Relaxed structures: Fm-3m TaC(100) on P63/mmc GaSe(0001)

6 cells of TaC(100) on 5 of GaSe(0001), with [01-1] along [1-100]; the film is strained by +3.3% and −0.6% in the plane and −0.2% along its normal. The learned potential PET-MAD placed the film on the substrate, for up to three pairs of terminations. DFT then relaxed up to 6 Å on each side of the interface, with the rest of the substrate held and the rest of the film rigid, and the same atoms of each slab alone.

The interface (36 C, 30 Ga, 30 Se and 36 Ta atoms), relaxed in r2SCAN+rVV10:
132
Lattice="0 6.5082 0 -9.3937 -3.2541 0 0 0 48" pbc="T T F"
Se -5.637 -1.081 6.587
Se -7.516 2.173 6.587
Se -3.759 2.173 6.587
Se -0.001 2.173 6.587
Se -1.88 5.427 6.587
Ga -7.517 -2.167 7.75
Ga -5.638 1.087 7.75
Ga -1.881 1.087 7.75
Ga -3.76 4.341 7.75
Ga -0.002 4.341 7.75
Ga -7.514 -2.17 10.191
Ga -9.393 1.084 10.191
Ga -5.635 1.084 10.191
Ga -1.878 1.085 10.191
Ga -3.756 4.339 10.191
Se -5.636 -1.085 11.353
Se -7.515 2.169 11.353
Se -3.758 2.169 11.353
Se 0 2.169 11.353
Se -1.879 5.423 11.353
Se -7.515 -2.169 14.612
Se -5.636 1.085 14.612
Se -1.879 1.085 14.612
Se -3.758 4.339 14.612
Se 0 4.339 14.612
Ga -5.636 -1.085 15.772
Ga -7.515 2.169 15.772
Ga -3.758 2.169 15.772
Ga 0 2.169 15.772
Ga -1.879 5.423 15.772
Ga -5.636 -1.085 18.205
Ga -7.515 2.169 18.205
Ga -3.758 2.169 18.205
Ga 0 2.169 18.205
Ga -1.879 5.423 18.205
Se -7.515 -2.169 19.364
Se -5.636 1.085 19.364
Se -1.879 1.085 19.364
Se -3.758 4.339 19.364
Se 0 4.339 19.364
Se -5.636 -1.085 22.624
Se -7.515 2.169 22.624
Se -3.758 2.169 22.624
Se 0 2.169 22.624
Se -1.879 5.423 22.624
Ga -7.521 -2.164 23.773
Ga -5.625 1.084 23.78
Ga -1.874 1.089 23.773
Ga -3.769 4.339 23.78
Ga 0 4.338 23.787
Ga -7.522 -2.153 26.197
Ga -9.389 1.092 26.231
Ga -5.609 1.092 26.214
Ga -1.867 1.1 26.196
Ga -3.777 4.348 26.214
Se -9.391 -1.081 27.404
Se -5.685 -1.069 27.392
Se -7.47 2.198 27.356
Se -3.701 2.186 27.391
Se -1.914 5.452 27.357
C -7.825 -2.701 30.233
C -7.827 0.562 30.228
C -4.694 0.558 30.227
C -1.56 0.552 30.233
C -4.693 3.812 30.226
C -1.561 3.815 30.228
Ta -9.391 -1.071 30.34
Ta -6.229 -1.072 30.351
Ta -3.095 -1.066 30.388
Ta -9.391 2.184 30.416
Ta -6.293 2.18 30.388
Ta -3.159 2.185 30.351
Ta -7.828 -2.634 32.496
C -9.391 -1.07 32.463
C -6.236 -1.069 32.457
C -3.108 -1.068 32.455
Ta -7.827 0.491 32.499
Ta -4.695 0.556 32.497
Ta -1.56 0.623 32.499
C -9.39 2.185 32.462
C -6.279 2.183 32.455
C -3.151 2.183 32.456
Ta -1.558 3.749 32.496
Ta -4.693 3.811 32.492
C -7.829 -2.706 34.706
Ta -9.392 -1.07 34.672
Ta -6.266 -1.078 34.665
Ta -3.145 -1.083 34.654
C -1.565 0.548 34.705
C -7.821 0.566 34.705
C -4.693 0.557 34.704
Ta -9.389 2.184 34.65
Ta -6.243 2.194 34.654
Ta -3.119 2.195 34.665
C -4.694 3.811 34.705
C -1.558 3.821 34.706
Ta -7.824 -2.697 36.902
C -9.39 -1.07 36.902
C -6.259 -1.07 36.902
C -3.128 -1.07 36.902
Ta -7.824 0.557 36.902
Ta -4.693 0.557 36.902
Ta -1.562 0.557 36.902
C -9.39 2.184 36.902
C -6.259 2.184 36.902
C -3.128 2.184 36.902
Ta -4.693 3.811 36.902
Ta -1.562 3.811 36.902
C -7.823 -2.697 39.142
Ta -9.389 -1.071 39.068
Ta -6.258 -1.071 39.068
Ta -3.127 -1.071 39.068
C -7.823 0.557 39.142
C -4.691 0.557 39.142
C -1.56 0.557 39.142
Ta -9.389 2.183 39.068
Ta -6.258 2.183 39.068
Ta -3.127 2.183 39.068
C -4.691 3.811 39.142
C -1.56 3.811 39.142
Ta -7.82 -2.695 41.193
Ta -7.82 0.56 41.193
Ta -4.689 0.559 41.193
Ta -1.557 0.559 41.193
Ta -4.689 3.814 41.193
Ta -1.557 3.814 41.193
C -9.386 -1.07 41.405
C -6.254 -1.07 41.405
C -3.123 -1.07 41.405
C -9.386 2.184 41.405
C -6.254 2.184 41.405
C -3.123 2.184 41.405

The strained slab of Fm-3m TaC(100) alone (36 C and 36 Ta atoms), relaxed in r2SCAN+rVV10:
72
Lattice="0 6.5082 0 -9.3937 -3.2541 0 0 0 25.6" pbc="T T F"
C -7.828 -2.694 7.205
C -7.828 0.56 7.205
C -4.696 0.56 7.205
C -1.565 0.56 7.205
C -4.696 3.814 7.205
C -1.565 3.814 7.205
Ta -6.262 -1.067 7.397
Ta -3.131 -1.067 7.397
Ta -6.262 2.187 7.397
Ta -3.131 2.187 7.397
Ta 0.001 2.187 7.397
Ta 0.001 5.441 7.397
Ta -7.828 -2.695 9.514
C -6.262 -1.068 9.458
C -3.131 -1.067 9.458
Ta -7.828 0.56 9.514
Ta -4.696 0.56 9.514
Ta -1.565 0.56 9.514
C -6.262 2.187 9.458
C -3.131 2.187 9.458
C 0.001 2.187 9.458
Ta -4.696 3.814 9.514
Ta -1.565 3.814 9.514
C 0.001 5.441 9.458
C -7.828 -2.694 11.71
Ta -6.262 -1.067 11.665
Ta -3.131 -1.067 11.665
C -7.828 0.56 11.71
C -4.696 0.56 11.71
C -1.565 0.56 11.71
Ta -6.262 2.187 11.665
Ta -3.131 2.187 11.665
Ta 0 2.187 11.665
C -4.696 3.814 11.71
C -1.565 3.814 11.71
Ta 0 5.441 11.665
Ta -7.828 -2.694 13.905
C -6.262 -1.067 13.905
C -3.131 -1.067 13.905
Ta -7.828 0.56 13.905
Ta -4.696 0.56 13.905
Ta -1.565 0.56 13.905
C -6.262 2.187 13.905
C -3.131 2.187 13.905
C 0.001 2.187 13.905
Ta -4.696 3.814 13.905
Ta -1.565 3.814 13.905
C 0.001 5.441 13.905
C -7.826 -2.695 16.145
Ta -9.392 -1.069 16.071
Ta -6.261 -1.069 16.071
Ta -3.13 -1.069 16.071
C -7.826 0.559 16.145
C -4.695 0.559 16.145
C -1.563 0.559 16.145
Ta -9.392 2.185 16.071
Ta -6.261 2.185 16.071
Ta -3.13 2.185 16.071
C -4.695 3.813 16.145
C -1.563 3.813 16.145
Ta -7.823 -2.692 18.196
Ta -7.823 0.562 18.196
Ta -4.692 0.562 18.196
Ta -1.561 0.562 18.196
Ta -4.692 3.816 18.196
Ta -1.561 3.816 18.196
C -9.389 -1.067 18.408
C -6.257 -1.067 18.408
C -3.126 -1.067 18.408
C -9.389 2.187 18.408
C -6.257 2.187 18.408
C -3.126 2.187 18.408
